Relaxed point defects in Al2GeTe (I-42d)

Each is one defect in a periodic cell, named by the atoms that it adds and removes. Nearby atoms may have rearranged, and its site needn't be the most stable one. Unless it was free, the lattice is the bulk crystal's, which may come from another functional.

One Te vacancy (Al32Ge16Te15), relaxed in r2SCANh:
63
Lattice="-11.9391 0 0 0 -11.9391 0 5.9696 5.9696 11.9447" pbc="T T T"
Te -8.947 -8.95 0.019
Te -2.981 -8.96 0.002
Ge -5.97 -5.97 0.01
Ge 0 -5.97 0.012
Te -8.958 -2.979 0.002
Te -2.992 -2.989 0.019
Ge -5.97 0 0.01
Ge 0 0 0.011
Al -10.697 -10.459 1.512
Al -4.715 -10.454 1.505
Al -7.192 -7.458 1.511
Al -1.232 -7.495 1.518
Al -4.747 -4.481 1.511
Al -10.707 -4.445 1.518
Al -7.224 -1.485 1.505
Al -1.242 -1.48 1.512
Ge -5.955 -8.962 2.994
Ge 0.001 -8.999 3.03
Te -8.959 -5.958 2.995
Te -2.98 -5.981 2.995
Ge -5.984 -2.977 2.994
Ge -0.001 -2.941 3.03
Te -8.988 -0.018 3.03
Te -2.951 0.018 3.03
Al -4.445 -7.753 4.489
Al 1.491 -7.715 4.479
Al -7.494 -4.187 4.489
Al -1.491 -4.224 4.479
Al -4.475 -1.74 4.47
Al -7.464 1.74 4.47
Al 1.383 -1.655 4.611
Al -1.383 1.655 4.611
Te -5.97 -5.97 5.985
Te 0 -5.97 5.983
Ge 2.943 -2.953 6.008
Ge -2.952 -2.943 5.958
Te -5.97 0 5.983
Ge 2.952 2.943 5.958
Ge -2.943 2.953 6.008
Al -1.657 -1.38 7.354
Al 1.657 1.38 7.354
Al -7.754 -7.494 7.479
Al -1.74 -7.464 7.496
Al 1.74 -4.475 7.496
Al -4.185 -4.446 7.479
Al -7.713 -1.493 7.488
Al -4.226 1.493 7.488
Te -0.018 -2.949 8.935
Ge -2.942 0.002 8.936
Ge 2.942 -0.002 8.936
Te 0.018 2.949 8.935
Ge -2.977 -5.957 8.974
Ge 2.977 -5.983 8.974
Te -5.955 -2.98 8.972
Te -5.984 2.98 8.972
Al -4.444 -1.231 10.45
Al 4.444 1.231 10.45
Al -1.484 -4.714 10.459
Al 4.481 -4.745 10.456
Al 1.48 -1.241 10.453
Al -1.48 1.241 10.453
Al -4.481 4.745 10.456
Al 1.484 4.714 10.459
